Computed properties of Fe6ScAlN (P4mm)

Fe6ScAlN was built from Fe6Ga2N (P4/mmm; itself a constructed crystal) by replacing Ga by Sc, then making a 1 + 1 superlattice of Sc and Al (001) planes (on the ordered crystal's own axes).

PBEsol: plane-wave DFT (VASP), gave the structure
HSE06: hybrid DFT (VASP), at the PBEsol geometry
MACE-MPA-0: machine-learned potential, relaxed for itself

Computing times, on virtual CPUs of a shared Intel Xeon server
Method | k-points | One run
PBEsol (VASP) | 8×8×5 | not given
r2SCAN (GPAW) | 8×8×5 | 13 min on 8 CPUs
HLE17 (VASP) | 8×8×5 | not given
HSE06 (VASP) | 4×4×3 | not given
MACE-MPA-0 | n/a | under 1 s on 1 CPU
PBEsol+DMFT (w2dynamics) | 10×10×6 | not given
One run is the wall time to compute the 9-atom cell from scratch, at fixed geometry with those k-points, plus any analysis of its bands, orbitals and charges, which differs between methods. DMFT's k-points and times are for primitive cells, which can have fewer atoms, and one run covers its bands and all the iterations of its loop.

The density of states is a broadened average over interpolated bands, and can be 20% or more from the value at the Fermi level itself. The spins were started parallel, and another order may lie lower.

data_Fe6ScAlN
_symmetry_space_group_name_H-M 'P4mm'
_symmetry_Int_Tables_number 99
_cell_length_a 3.759
_cell_length_b 3.759
_cell_length_c 7.099
_cell_angle_alpha 90
_cell_angle_beta 90
_cell_angle_gamma 90
loop_
_atom_site_label
_atom_site_fract_x
_atom_site_fract_y
_atom_site_fract_z
N1 0 0 0.9871
Fe1 0 0.5 0.4855
Fe2 0 0.5 0.0222
Fe3 0 0 0.267
Fe4 0 0 0.7229
Al1 0.5 0.5 0.2506
Sc1 0.5 0.5 0.7569

Property | Method and value
Formation energy (eV/atom) | PBEsol gives −0.261, MACE-MPA-0 gives −0.189
Spin moment per atom (μB) | PBEsol gives 0.98, HSE06 gives 1.28
Volume per atom (Å³) | PBEsol gives 11.15, MACE-MPA-0 gives 11.52
Bulk modulus (GPa) | MACE-MPA-0 gives 154
Density of states within 0.4 eV of E_F (states/eV per atom) | PBEsol gives 0.89

It has no band gap in PBEsol, and the states at the Fermi level are mainly Fe d. r2SCAN-L in the program VASP has no result, as it failed a test of convergence. Dynamical mean-field theory (PBEsol+DMFT in w2dynamics; U = 7.2 eV and J = 0.82 eV on Fe d; a static U of 6 eV on N p) describes the paramagnet at 600 K. Such results depend on U and J, and some true Mott insulators stay metals. The paramagnet is a metal whose quasiparticles are damped, so its mass enhancement is rough. It has a mass enhancement of 3.2 and unscreened d moments of up to 1.7 μB.

At 0 K, MACE-MPA-0 finds no imaginary vibration in a supercell of 72 atoms.